Relaxed structures: P63/mmc AuSn(0001) on Fm-3m Al(111)

3 cells of AuSn(0001) on 7 of Al(111), with [01-10] along [2-31]; the film is strained by −0.9% and −0.9% in the plane and +1.1% along its normal. The learned potential PET-MAD placed the film on the substrate, for up to three pairs of terminations. DFT then relaxed up to 6 Å on each side of the interface, with the rest of the substrate held and the rest of the film rigid, and the same atoms of each slab alone.

The interface (42 Al, 15 Au and 15 Sn atoms), relaxed in r2SCAN+rVV10:
72
Lattice="-1.4063 7.3076 0 -5.6254 -4.8717 0 0 0 40.32" pbc="T T F"
Al -5.627 -1.633 7.149
Al -2.814 -1.633 7.149
Al -4.221 0.803 7.149
Al -1.408 0.803 7.149
Al -5.627 3.239 7.149
Al -2.814 3.239 7.149
Al -1.408 5.675 7.149
Al -5.624 -3.252 9.468
Al -4.217 -0.816 9.468
Al -1.405 -0.816 9.468
Al -5.624 1.62 9.468
Al -2.811 1.62 9.468
Al -4.217 4.056 9.468
Al -1.405 4.056 9.468
Al -4.219 -2.436 11.764
Al -5.625 0 11.764
Al -2.813 0 11.764
Al 0 0 11.764
Al -4.219 2.436 11.764
Al -1.406 2.436 11.764
Al -2.813 4.872 11.764
Al -5.625 -1.624 14.061
Al -2.813 -1.624 14.061
Al -4.219 0.812 14.061
Al -1.406 0.812 14.061
Al -5.625 3.248 14.061
Al -2.813 3.248 14.061
Al -1.406 5.684 14.061
Al -1.415 -0.772 16.327
Al -5.593 1.611 16.334
Al -1.437 4.049 16.337
Al -5.626 -3.219 16.415
Al -4.203 -0.817 16.418
Al -4.247 4.058 16.425
Al -2.82 1.628 16.48
Al -6.957 2.41 18.55
Al -5.686 -0.032 18.575
Al -2.831 4.967 18.564
Al -2.708 0.005 18.777
Al -4.264 2.379 18.798
Al -1.444 2.539 18.771
Al -4.233 -2.427 19.065
Au -4.381 0.297 20.666
Au -0.715 1.003 20.662
Au -3.125 3.691 20.671
Sn -1.337 5.71 21.831
Sn -4.116 -2.416 22.062
Sn -2.719 1.618 22.519
Au -0.246 0.736 23.444
Au -3.17 4.213 23.45
Au -4.741 -0.054 23.451
Sn -2.26 -0.781 24.901
Sn -5.054 2.439 24.896
Sn -0.869 3.242 24.893
Au -4.595 0.008 26.301
Au -0.376 0.82 26.301
Au -3.189 4.068 26.301
Sn -4.126 -2.428 27.713
Sn -2.72 1.632 27.713
Sn -1.313 5.692 27.713
Au -4.596 0.008 29.128
Au -0.377 0.82 29.128
Au -3.189 4.068 29.128
Sn -2.251 -0.805 30.568
Sn -5.064 2.443 30.568
Sn -0.845 3.255 30.568
Au -4.598 0.006 32.03
Au -0.379 0.818 32.03
Au -3.191 4.066 32.03
Sn -4.129 -2.431 33.263
Sn -2.723 1.629 33.263
Sn -1.317 5.689 33.263

The strained slab of P63/mmc AuSn(0001) alone (15 Au and 15 Sn atoms), relaxed in r2SCAN+rVV10:
30
Lattice="-1.4063 7.3076 0 -5.6254 -4.8717 0 0 0 25.92" pbc="T T F"
Au -4.663 0.03 6.728
Au -0.444 0.842 6.728
Au -3.256 4.09 6.728
Sn -4.175 -2.412 7.889
Sn -2.769 1.648 7.889
Sn -1.362 5.708 7.889
Au -4.549 -0.008 9.514
Au -0.33 0.804 9.514
Au -3.143 4.051 9.514
Sn -2.227 -0.813 10.826
Sn -5.039 2.435 10.826
Sn -0.82 3.247 10.826
Au -4.594 0.006 12.311
Au -0.375 0.818 12.311
Au -3.187 4.066 12.311
Sn -4.125 -2.429 13.723
Sn -2.719 1.63 13.723
Sn -1.312 5.69 13.723
Au -4.594 0.006 15.138
Au -0.375 0.818 15.138
Au -3.188 4.066 15.138
Sn -2.25 -0.806 16.578
Sn -5.062 2.441 16.578
Sn -0.843 3.253 16.578
Au -4.596 0.004 18.039
Au -0.377 0.816 18.039
Au -3.19 4.064 18.039
Sn -4.128 -2.432 19.272
Sn -2.722 1.628 19.272
Sn -1.315 5.687 19.272

The interface (42 Al, 15 Au and 15 Sn atoms), relaxed in r2SCAN+rVV10:
72
Lattice="-1.4063 7.3076 0 -5.6254 -4.8717 0 0 0 40.32" pbc="T T F"
Al -5.627 -1.633 6.901
Al -2.814 -1.633 6.901
Al -4.221 0.803 6.901
Al -1.408 0.803 6.901
Al -5.627 3.239 6.901
Al -2.814 3.239 6.901
Al -1.408 5.675 6.901
Al -5.624 -3.252 9.219
Al -4.217 -0.816 9.219
Al -1.405 -0.816 9.219
Al -5.624 1.62 9.219
Al -2.811 1.62 9.219
Al -4.217 4.056 9.219
Al -1.405 4.056 9.219
Al -4.219 -2.436 11.516
Al -5.625 0 11.516
Al -2.813 0 11.516
Al 0 0 11.516
Al -4.219 2.436 11.516
Al -1.406 2.436 11.516
Al -2.813 4.872 11.516
Al -5.625 -1.624 13.812
Al -2.813 -1.624 13.812
Al -4.219 0.812 13.812
Al -1.406 0.812 13.812
Al -5.625 3.248 13.812
Al -2.813 3.248 13.812
Al -1.406 5.684 13.812
Al -5.637 -3.235 16.134
Al -4.235 -0.813 16.132
Al -5.638 1.641 16.115
Al -2.816 1.63 16.113
Al -4.226 4.077 16.127
Al -1.409 4.068 16.14
Al -1.416 -0.803 16.18
Al -5.637 0.061 18.434
Al -1.439 2.449 18.444
Al -4.224 2.465 18.401
Al -5.62 -4.843 18.474
Al -4.207 -2.418 18.47
Al -2.842 0.03 18.451
Al -2.819 4.891 18.499
Sn -5.759 -1.474 20.914
Sn -1.534 -0.634 20.942
Sn -4.362 2.608 21.116
Au -5.319 -3.881 22.201
Au -3.885 0.132 22.181
Au -2.463 4.259 22.172
Sn -2.015 1.796 23.637
Sn -3.408 -2.269 23.663
Sn -6.22 0.976 23.654
Au -3.88 0.184 25.049
Au -2.479 4.223 25.046
Au -5.288 -3.896 25.054
Sn -5.765 -1.45 26.47
Sn -1.546 -0.638 26.47
Sn -4.359 2.61 26.47
Au -5.296 -3.886 27.882
Au -3.89 0.174 27.882
Au -2.484 4.234 27.882
Sn -3.424 -2.266 29.316
Sn -6.237 0.981 29.316
Sn -2.018 1.793 29.316
Au -5.302 -3.89 30.695
Au -3.896 0.17 30.695
Au -2.489 4.229 30.695
Sn -5.764 -1.448 32.332
Sn -1.544 -0.636 32.332
Sn -4.357 2.612 32.332
Au -5.293 -3.883 33.532
Au -3.886 0.177 33.532
Au -2.48 4.237 33.532

The strained slab of P63/mmc AuSn(0001) alone (15 Au and 15 Sn atoms), relaxed in r2SCAN+rVV10:
30
Lattice="-1.4063 7.3076 0 -5.6254 -4.8717 0 0 0 25.92" pbc="T T F"
Sn -5.782 -1.429 6.666
Sn -1.563 -0.617 6.666
Sn -4.375 2.631 6.666
Au -5.313 -3.865 7.922
Au -3.907 0.195 7.922
Au -2.5 4.255 7.922
Sn -3.43 -2.244 9.332
Sn -6.242 1.004 9.332
Sn -2.023 1.816 9.332
Au -5.304 -3.869 10.802
Au -3.897 0.191 10.802
Au -2.491 4.25 10.802
Sn -5.781 -1.431 12.207
Sn -1.562 -0.619 12.207
Sn -4.374 2.629 12.207
Au -5.312 -3.867 13.619
Au -3.905 0.193 13.619
Au -2.499 4.253 13.619
Sn -3.439 -2.248 15.053
Sn -6.252 1 15.053
Sn -2.033 1.812 15.053
Au -5.317 -3.872 16.433
Au -3.911 0.188 16.433
Au -2.505 4.248 16.433
Sn -5.779 -1.429 18.07
Sn -1.56 -0.617 18.07
Sn -4.373 2.631 18.07
Au -5.308 -3.864 19.269
Au -3.902 0.196 19.269
Au -2.495 4.255 19.269
